Relaxed surfaces of Zr3O (P321)

Miller indices refer to the conventional cell with roughly a = 5.6 Å, c = 29.0 Å. A slab's termination, or an adsorbate's site, needn't be the most stable one. Unless it was free, the lattice is the bulk crystal's, which may come from another functional.

A (11-21) slab (44 O and 132 Zr atoms), relaxed in r2SCAN with the first 76 atoms held:
176
Lattice="9.7382 0 0 4.8691 29.1081 0 0 0 28.2214" pbc="T T F"
Zr 4.869 13.789 11.815
O 6.492 22.976 11.811
Zr 8.075 13.783 11.884
Zr 11.401 13.783 11.884
Zr 3.208 5.909 12.011
Zr 6.534 5.908 12.019
Zr 9.734 5.902 12.084
Zr 11.363 18.979 12.319
O 6.492 28.294 12.327
O 9.738 28.294 12.327
O 12.984 28.293 12.327
Zr 4.829 18.973 12.386
Zr 8.154 18.972 12.388
Zr 3.286 11.097 12.517
Zr 9.697 11.097 12.519
Zr 6.493 11.09 12.588
O 8.115 4.503 12.843
Zr 4.893 24.201 12.861
Zr 8.095 24.202 12.856
Zr 11.358 24.198 12.897
Zr 6.452 16.296 13.022
Zr 9.779 16.296 13.023
O 1.623 7.11 13.096
Zr 3.245 16.289 13.092
O 4.869 9.707 13.348
Zr 6.53 21.485 13.523
Zr 12.942 21.484 13.53
Zr 6.513 3.099 13.633
Zr 9.715 3.099 13.638
O 8.115 12.304 13.6
Zr 9.742 21.478 13.595
Zr 3.249 3.095 13.674
O 11.361 14.903 13.852
Zr 9.734 26.611 14.044
Zr 12.989 26.611 14.044
Zr 3.244 8.328 14.11
O 4.869 17.5 14.104
Zr 6.492 26.61 14.052
Zr 6.454 8.321 14.179
Zr 9.778 8.321 14.177
Zr 1.619 0.506 14.336
Zr 4.874 0.506 14.336
Zr 8.115 0.506 14.343
O 8.115 20.098 14.356
Zr 9.738 13.518 14.613
O 11.361 22.704 14.609
Zr 3.206 13.511 14.682
Zr 6.532 13.511 14.682
Zr 1.665 5.637 14.817
Zr 8.077 5.638 14.809
Zr 4.865 5.631 14.882
Zr 6.494 18.708 15.117
O 4.869 28.022 15.125
O 8.115 28.021 15.125
O 11.361 28.023 15.125
Zr 3.285 18.701 15.187
Zr 9.698 18.701 15.184
Zr 4.828 10.825 15.317
Zr 8.155 10.825 15.315
Zr 11.362 10.819 15.386
O 3.246 4.232 15.641
Zr 6.489 23.926 15.695
Zr 9.762 23.93 15.659
Zr 12.964 23.93 15.654
Zr 4.91 16.025 15.821
Zr 11.321 16.025 15.82
O 6.492 6.838 15.894
Zr 8.114 16.018 15.891
O 9.738 9.436 16.146
Zr 8.073 21.212 16.328
Zr 11.399 21.213 16.321
Zr 1.644 2.828 16.431
Zr 4.846 2.827 16.436
O 3.246 12.033 16.398
Zr 4.873 21.206 16.393
Zr 8.118 2.824 16.472
O 1.629 7.81 7.656
O 4.924 9.995 7.947
O 8.088 13.043 8.203
O 11.387 15.207 8.419
Zr 3.271 8.819 8.491
Zr 6.44 8.82 8.642
Zr 9.817 8.785 8.633
O 4.809 18.25 8.719
O 8.105 20.399 8.898
Zr 9.742 14.057 8.969
Zr 1.77 6.28 9.102
Zr 6.561 14.042 9.137
Zr 3.177 14.051 9.142
Zr 4.906 6.219 9.396
Zr 8.223 6.26 9.396
Zr 6.476 19.261 9.484
Zr 4.81 11.349 9.589
Zr 8.218 11.424 9.587
Zr 3.308 19.28 9.63
Zr 9.649 19.263 9.626
O 3.257 4.768 9.881
Zr 11.378 11.346 9.865
Zr 11.271 16.544 10.081
Zr 4.936 16.621 10.101
Zr 6.513 24.477 10.136
Zr 12.926 24.409 10.201
Zr 9.739 24.483 10.187
O 6.501 7.397 10.337
Zr 8.104 16.564 10.365
O 9.731 9.972 10.523
Zr 8 21.779 10.534
O 3.266 12.57 10.797
Zr 8.104 3.431 10.87
Zr 1.676 3.494 10.906
Zr 4.81 3.451 10.923
Zr 11.263 21.742 10.863
Zr 4.851 21.774 10.863
O 6.474 15.182 11.046
Zr 8.107 8.637 11.333
O 9.763 17.776 11.285
Zr 4.872 26.854 11.309
Zr 8.101 26.869 11.302
Zr 11.354 26.884 11.315
Zr 1.577 8.549 11.371
Zr 4.915 8.617 11.397
O 12.975 20.385 11.54
Zr 3.238 0.798 11.596
Zr 6.499 0.791 11.617
Zr 9.733 0.792 11.614
O 6.479 14.651 16.685
Zr 4.869 26.333 16.765
Zr 8.112 26.333 16.765
Zr 11.361 26.305 16.791
Zr 8.126 8.047 16.873
Zr 1.662 8.094 16.904
Zr 4.88 8.067 16.924
O 9.743 17.197 16.938
Zr 6.483 0.231 17.033
Zr 9.752 0.244 17.047
Zr 3.243 0.237 17.055
O 12.988 19.815 17.174
Zr 11.359 13.24 17.435
Zr 4.864 13.252 17.389
Zr 8.106 13.251 17.444
O 6.492 22.405 17.412
Zr 9.697 5.331 17.542
Zr 3.24 5.332 17.605
Zr 6.59 5.327 17.556
Zr 4.884 18.414 17.935
Zr 8.092 18.403 17.938
Zr 11.364 18.433 17.883
O 6.484 27.757 17.891
O 9.742 27.753 17.864
O 12.981 27.764 17.862
Zr 6.503 10.589 17.981
Zr 3.258 10.559 18.073
Zr 9.722 10.561 18.065
Zr 4.845 23.634 18.378
Zr 8.114 23.651 18.378
Zr 3.234 15.729 18.505
O 8.097 4.029 18.578
Zr 9.746 15.718 18.582
Zr 6.493 15.764 18.598
Zr 11.345 23.588 18.749
Zr 3.236 2.505 19.133
Zr 6.497 2.556 19.14
Zr 9.744 2.578 19.123
Zr 9.747 20.908 19.052
Zr 12.884 20.919 19.084
Zr 6.498 20.985 19.105
Zr 6.489 26.15 19.532
Zr 9.743 26.199 19.523
Zr 12.972 26.209 19.523
Zr 8.103 0 19.747
Zr 6.477 29.008 19.801
Zr 9.754 29.039 19.777
O 11.328 21.861 20.014
O 4.856 27.55 20.225
O 8.101 27.532 20.243
O 11.382 27.586 20.239
